Relaxed structures: P-4m2 Si3Ge(210) [diamond structure (310)] on R-3m RbTmS2(10-14)

3 cells of Si3Ge(210) on 4 of RbTmS2(10-14), with [1-20] along [20-2-1]; the film is strained by +2.8% and −3.4% in the plane and +0.6% along its normal. The learned potential PET-MAD placed the film on the substrate, for up to three pairs of terminations. DFT then relaxed up to 6 Å on each side of the interface, with the rest of the substrate held and the rest of the film rigid, and the same atoms of each slab alone.

The interface (Ge39H18Rb28S56Si117Tm28), relaxed in r2SCAN+rVV10:
286
Lattice="0 8.8867 0 -15.9269 0 0 0 0 57.6" pbc="T T F"
S -13.935 0.661 6.84
S -9.953 0.661 6.84
S -5.971 0.661 6.84
S -1.99 0.661 6.84
Rb -15.922 6.9 6.783
Rb -11.94 6.9 6.783
Rb -7.958 6.9 6.783
Rb -3.977 6.9 6.783
Tm -11.945 2.396 7.287
Tm -7.963 2.396 7.287
Tm -3.982 2.396 7.287
Tm 0 2.396 7.287
S -13.936 4.309 7.274
S -9.954 4.309 7.274
S -5.973 4.309 7.274
S -1.991 4.309 7.274
S -11.945 2.485 9.935
S -7.964 2.485 9.935
S -3.982 2.485 9.935
S 0 2.485 9.935
Tm -13.937 4.403 10.041
Tm -9.955 4.403 10.041
Tm -5.973 4.403 10.041
Tm -1.992 4.403 10.041
Rb -13.934 8.766 10.034
Rb -9.952 8.766 10.034
Rb -5.971 8.766 10.034
Rb -1.989 8.766 10.034
S -11.946 6.242 10.251
S -7.964 6.242 10.251
S -3.982 6.242 10.251
S -0.001 6.242 10.251
S -13.936 4.356 12.827
S -9.954 4.356 12.827
S -5.973 4.356 12.827
S -1.991 4.356 12.827
Rb -11.945 1.751 13.058
Rb -7.963 1.751 13.058
Rb -3.982 1.751 13.058
Rb 0 1.751 13.058
Tm -11.945 6.194 13.058
Tm -7.963 6.194 13.058
Tm -3.982 6.194 13.058
Tm 0 6.194 13.058
S -13.936 8.032 13.29
S -9.954 8.032 13.29
S -5.973 8.032 13.29
S -1.991 8.032 13.29
S -11.945 6.14 15.777
S -7.963 6.14 15.777
S -3.982 6.14 15.777
S 0 6.14 15.777
Rb -13.936 3.535 16.009
Rb -9.954 3.535 16.009
Rb -5.973 3.535 16.009
Rb -1.991 3.535 16.009
Tm -13.936 7.978 16.009
Tm -9.954 7.978 16.009
Tm -5.973 7.978 16.009
Tm -1.991 7.978 16.009
S -11.945 0.929 16.241
S -7.963 0.929 16.241
S -3.982 0.929 16.241
S 0 0.929 16.241
S -13.936 7.924 18.728
S -9.954 7.924 18.728
S -5.973 7.924 18.728
S -1.991 7.924 18.728
Tm -11.945 0.875 18.96
Tm -7.963 0.875 18.96
Tm -3.982 0.875 18.96
Tm 0 0.875 18.96
Rb -11.945 5.319 18.96
Rb -7.963 5.319 18.96
Rb -3.982 5.319 18.96
Rb 0 5.319 18.96
S -13.936 2.713 19.192
S -9.954 2.713 19.192
S -5.973 2.713 19.192
S -1.991 2.713 19.192
S -11.943 0.835 21.692
S -7.969 0.846 21.685
S -0.025 0.844 21.709
S -3.996 0.865 21.715
Tm -13.951 2.638 21.905
Tm -9.957 2.639 21.865
Tm -5.983 2.691 21.895
Tm -2.012 2.68 21.918
Rb -9.978 7.154 21.869
S -7.985 4.548 22.035
Rb -13.93 7.184 22.004
Rb -5.983 7.189 21.996
S -11.96 4.502 22.055
S -3.998 4.567 22.142
Rb -2.016 7.194 22.068
S -15.923 4.539 22.198
S -13.852 2.584 24.58
S -9.953 2.644 24.624
S -6.097 2.731 24.559
S -2.052 2.666 24.619
Tm -11.864 4.447 24.643
Tm -8.104 4.525 24.672
Tm -4.075 4.398 24.82
Tm -15.866 4.26 24.867
S -10.051 6.295 24.918
Rb -8.012 0.15 24.969
S -13.836 6.191 25.156
Rb -11.887 0.098 25.285
Rb -0.128 0.181 25.258
S -1.976 6.206 25.349
S -6.013 6.407 25.257
Rb -4.188 0.386 25.572
Si -7.323 5.897 27.047
Si -13.523 5.968 27.381
Si -2.501 5.928 27.481
Si -15.088 4.149 27.719
Si -4.169 4.167 27.716
Ge -14.067 8.337 27.861
Ge -8.231 7.784 28.196
Si -10.782 2.986 28.358
Si -7.106 0.985 28.477
Si -1.766 1.132 28.503
Si -11.515 5.266 28.519
Ge -3.052 8.027 28.491
Si -12.472 1.276 28.801
Si -5.859 5.41 28.814
Si -0.641 5.538 28.889
Ge -8.672 2.596 29.448
Si -10.124 7.061 29.448
Ge -3.266 2.791 29.506
Ge -14.107 2.883 29.539
Si -15.348 7.399 29.686
Si -4.841 7.272 29.782
Si -11.305 0.048 30.447
Si -7.356 4.46 30.381
Si -6.104 0.182 30.499
Si -0.807 0.174 30.493
Si -12.685 4.549 30.486
Si -1.975 4.531 30.535
Si -10.009 1.821 31.322
Si -15.379 1.91 31.326
Si -4.699 1.933 31.277
Ge -8.707 6.259 31.274
Ge -3.334 6.307 31.398
Ge -14.01 6.354 31.359
Si -11.327 3.627 32.186
Si -6.049 3.647 32.185
Si -12.646 8.1 32.207
Si -7.383 8.084 32.203
Si -2.036 8.114 32.239
Si -0.703 3.657 32.26
Ge -14 0.985 33.081
Ge -8.691 0.985 33.081
Ge -3.382 0.985 33.081
Si -15.375 5.43 33.083
Si -10.066 5.43 33.083
Si -4.757 5.43 33.083
Si -12.642 2.763 33.953
Si -7.333 2.763 33.953
Si -2.024 2.763 33.953
Si -11.345 7.208 33.953
Si -6.036 7.208 33.953
Si -0.727 7.208 33.953
Si -15.375 0.098 34.824
Si -10.066 0.098 34.824
Si -4.757 0.098 34.824
Ge -14 4.539 34.822
Ge -8.691 4.539 34.822
Ge -3.382 4.539 34.822
Si -11.345 1.876 35.694
Si -6.036 1.876 35.694
Si -0.727 1.876 35.694
Si -12.642 6.317 35.693
Si -7.333 6.317 35.693
Si -2.024 6.317 35.693
Si -15.375 3.653 36.564
Si -10.066 3.653 36.564
Si -4.757 3.653 36.564
Ge -14 8.094 36.562
Ge -8.691 8.094 36.562
Ge -3.382 8.094 36.562
Si -12.642 0.985 37.434
Si -7.333 0.985 37.434
Si -2.024 0.985 37.434
Si -11.345 5.43 37.434
Si -6.036 5.43 37.434
Si -0.727 5.43 37.434
Ge -14 2.762 38.303
Ge -8.691 2.762 38.303
Ge -3.382 2.762 38.303
Si -15.375 7.208 38.304
Si -10.066 7.208 38.304
Si -4.757 7.208 38.304
Si -11.345 0.098 39.175
Si -6.036 0.098 39.175
Si -0.727 0.098 39.175
Si -12.642 4.54 39.174
Si -7.333 4.54 39.174
Si -2.024 4.54 39.174
Si -15.375 1.875 40.045
Si -10.066 1.875 40.045
Si -4.757 1.875 40.045
Ge -14 6.317 40.043
Ge -8.691 6.317 40.043
Ge -3.382 6.317 40.043
Si -11.345 3.653 40.915
Si -6.036 3.653 40.915
Si -0.727 3.653 40.915
Si -12.642 8.095 40.915
Si -7.333 8.095 40.915
Si -2.024 8.095 40.915
Ge -14 0.985 41.784
Ge -8.691 0.985 41.784
Ge -3.382 0.985 41.784
Si -15.375 5.43 41.785
Si -10.066 5.43 41.785
Si -4.757 5.43 41.785
Si -12.642 2.763 42.655
Si -7.333 2.763 42.655
Si -2.024 2.763 42.655
Si -11.345 7.208 42.656
Si -6.036 7.208 42.656
Si -0.727 7.208 42.656
Si -15.375 0.098 43.526
Si -10.066 0.098 43.526
Si -4.757 0.098 43.526
Ge -14 4.539 43.524
Ge -8.691 4.539 43.524
Ge -3.382 4.539 43.524
Si -11.343 1.88 44.382
Si -6.034 1.88 44.382
Si -0.725 1.88 44.382
Si -12.646 6.312 44.402
Si -7.337 6.312 44.402
Si -2.028 6.312 44.402
Si -15.371 3.647 45.266
Si -10.062 3.647 45.266
Si -4.753 3.647 45.266
Ge -14 8.085 45.267
Ge -8.691 8.085 45.267
Ge -3.382 8.085 45.267
Si -12.654 0.994 46.101
Si -7.345 0.994 46.101
Si -2.036 0.994 46.101
Si -11.344 5.417 46.151
Si -6.035 5.417 46.151
Si -0.726 5.417 46.151
Ge -13.999 2.76 46.998
Ge -8.69 2.76 46.998
Ge -3.381 2.76 46.998
Si -15.354 7.18 47.017
Si -10.045 7.18 47.017
Si -4.736 7.18 47.017
Si -11.304 0.114 47.79
Si -5.995 0.114 47.79
Si -0.686 0.114 47.79
Si -12.645 4.509 47.897
Si -7.336 4.509 47.897
Si -2.027 4.509 47.897
Si -15.34 1.82 48.719
Si -10.031 1.82 48.719
Si -4.722 1.82 48.719
Ge -14.095 6.181 48.771
Ge -8.786 6.181 48.771
Ge -3.477 6.181 48.771
H -12.206 8.568 48.888
H -6.897 8.568 48.888
H -1.588 8.568 48.888
Si -11.574 3.329 49.629
Si -6.265 3.329 49.629
Si -0.956 3.329 49.629
H -13.345 7.19 49.623
H -8.036 7.19 49.623
H -2.727 7.19 49.623
H -15.086 5.536 49.726
H -9.777 5.536 49.726
H -4.468 5.536 49.726
H -14.457 1.252 49.777
H -9.148 1.252 49.777
H -3.839 1.252 49.777
H -12.643 2.528 50.287
H -7.334 2.528 50.287
H -2.025 2.528 50.287
H -10.99 4.189 50.689
H -5.681 4.189 50.689
H -0.372 4.189 50.689

The strained slab of P-4m2 Si3Ge(210) [diamond structure (310)] alone (Ge39H18Si117), relaxed in r2SCAN+rVV10:
174
Lattice="0 8.8867 0 -15.9269 0 0 0 0 38.4" pbc="T T F"
Si -13.035 5.943 7.254
Si -7.726 5.943 7.254
Si -2.417 5.943 7.253
Si -14.572 4.59 8.416
Si -9.263 4.591 8.416
Si -3.954 4.591 8.416
Ge -13.642 7.941 8.401
Ge -8.333 7.941 8.401
Ge -3.024 7.941 8.401
Si -12.344 1.088 8.528
Si -7.035 1.089 8.528
Si -1.726 1.088 8.528
Si -11.35 5.572 8.894
Si -6.04 5.572 8.894
Si -0.732 5.572 8.893
Ge -13.921 2.656 9.602
Ge -8.612 2.656 9.602
Ge -3.303 2.656 9.602
Si -15.48 7.394 9.786
Si -10.171 7.394 9.786
Si -4.862 7.394 9.787
Si -11.455 0.262 10.583
Si -6.146 0.262 10.584
Si -0.837 0.262 10.584
Si -12.65 4.571 10.578
Si -7.341 4.571 10.579
Si -2.032 4.571 10.579
Si -15.377 1.982 11.416
Si -10.068 1.982 11.416
Si -4.758 1.983 11.416
Ge -14.032 6.377 11.449
Ge -8.723 6.377 11.449
Ge -3.414 6.377 11.449
Si -11.373 3.709 12.348
Si -6.064 3.709 12.348
Si -0.755 3.709 12.348
Si -12.699 8.179 12.326
Si -7.39 8.179 12.326
Si -2.081 8.179 12.326
Ge -14.05 1.057 13.196
Ge -8.741 1.057 13.196
Ge -3.432 1.057 13.196
Si -15.425 5.502 13.198
Si -10.116 5.502 13.198
Si -4.807 5.502 13.198
Si -12.692 2.835 14.068
Si -7.383 2.835 14.068
Si -2.074 2.835 14.068
Si -11.395 7.28 14.068
Si -6.086 7.28 14.068
Si -0.777 7.28 14.068
Si -15.425 0.17 14.938
Si -10.116 0.17 14.938
Si -4.807 0.17 14.938
Ge -14.05 4.611 14.936
Ge -8.741 4.611 14.936
Ge -3.432 4.611 14.936
Si -11.395 1.948 15.808
Si -6.086 1.948 15.808
Si -0.777 1.948 15.808
Si -12.692 6.389 15.808
Si -7.383 6.389 15.808
Si -2.074 6.389 15.808
Si -15.425 3.725 16.679
Si -10.116 3.725 16.679
Si -4.807 3.725 16.679
Ge -14.05 8.166 16.677
Ge -8.741 8.166 16.677
Ge -3.432 8.166 16.677
Si -12.692 1.057 17.548
Si -7.383 1.057 17.548
Si -2.074 1.057 17.548
Si -11.395 5.502 17.549
Si -6.086 5.502 17.549
Si -0.777 5.502 17.549
Ge -14.05 2.834 18.417
Ge -8.741 2.834 18.417
Ge -3.432 2.834 18.417
Si -15.425 7.28 18.419
Si -10.116 7.28 18.419
Si -4.807 7.28 18.419
Si -11.395 0.17 19.289
Si -6.086 0.17 19.289
Si -0.777 0.17 19.289
Si -12.692 4.612 19.289
Si -7.383 4.612 19.289
Si -2.074 4.612 19.289
Si -15.425 1.947 20.16
Si -10.116 1.947 20.16
Si -4.807 1.947 20.16
Ge -14.05 6.389 20.158
Ge -8.741 6.389 20.158
Ge -3.432 6.389 20.158
Si -11.395 3.725 21.03
Si -6.086 3.725 21.03
Si -0.777 3.725 21.03
Si -12.692 8.167 21.029
Si -7.383 8.167 21.029
Si -2.074 8.167 21.029
Ge -14.05 1.057 21.898
Ge -8.741 1.057 21.898
Ge -3.432 1.057 21.898
Si -15.425 5.502 21.9
Si -10.116 5.502 21.9
Si -4.807 5.502 21.9
Si -12.692 2.835 22.77
Si -7.383 2.835 22.77
Si -2.074 2.835 22.77
Si -11.395 7.28 22.77
Si -6.086 7.28 22.77
Si -0.777 7.28 22.77
Si -15.425 0.17 23.64
Si -10.116 0.17 23.64
Si -4.807 0.17 23.64
Ge -14.05 4.611 23.638
Ge -8.741 4.611 23.638
Ge -3.432 4.611 23.638
Si -11.393 1.952 24.496
Si -6.084 1.952 24.496
Si -0.775 1.952 24.496
Si -12.696 6.384 24.516
Si -7.387 6.384 24.516
Si -2.078 6.384 24.516
Si -15.421 3.719 25.381
Si -10.112 3.719 25.381
Si -4.803 3.719 25.381
Ge -14.05 8.157 25.382
Ge -8.741 8.157 25.382
Ge -3.432 8.157 25.382
Si -12.704 1.066 26.216
Si -7.395 1.066 26.216
Si -2.086 1.066 26.216
Si -11.394 5.489 26.265
Si -6.085 5.489 26.265
Si -0.776 5.489 26.265
Ge -14.049 2.833 27.112
Ge -8.74 2.833 27.112
Ge -3.431 2.833 27.112
Si -15.404 7.252 27.132
Si -10.095 7.252 27.132
Si -4.786 7.252 27.132
Si -11.354 0.186 27.905
Si -6.045 0.186 27.905
Si -0.736 0.186 27.905
Si -12.695 4.581 28.011
Si -7.386 4.581 28.011
Si -2.077 4.581 28.011
Si -15.39 1.892 28.834
Si -10.081 1.892 28.834
Si -4.772 1.892 28.834
Ge -14.145 6.253 28.886
Ge -8.836 6.253 28.886
Ge -3.527 6.253 28.886
H -12.256 8.64 29.003
H -6.947 8.64 29.003
H -1.638 8.64 29.003
Si -11.624 3.401 29.743
Si -6.315 3.401 29.743
Si -1.006 3.401 29.743
H -13.395 7.262 29.737
H -8.086 7.262 29.737
H -2.777 7.262 29.737
H -15.136 5.608 29.84
H -9.827 5.608 29.84
H -4.518 5.608 29.84
H -14.507 1.324 29.892
H -9.198 1.324 29.892
H -3.889 1.324 29.892
H -12.693 2.6 30.401
H -7.384 2.6 30.401
H -2.075 2.6 30.401
H -11.04 4.261 30.803
H -5.731 4.261 30.803
H -0.422 4.261 30.803
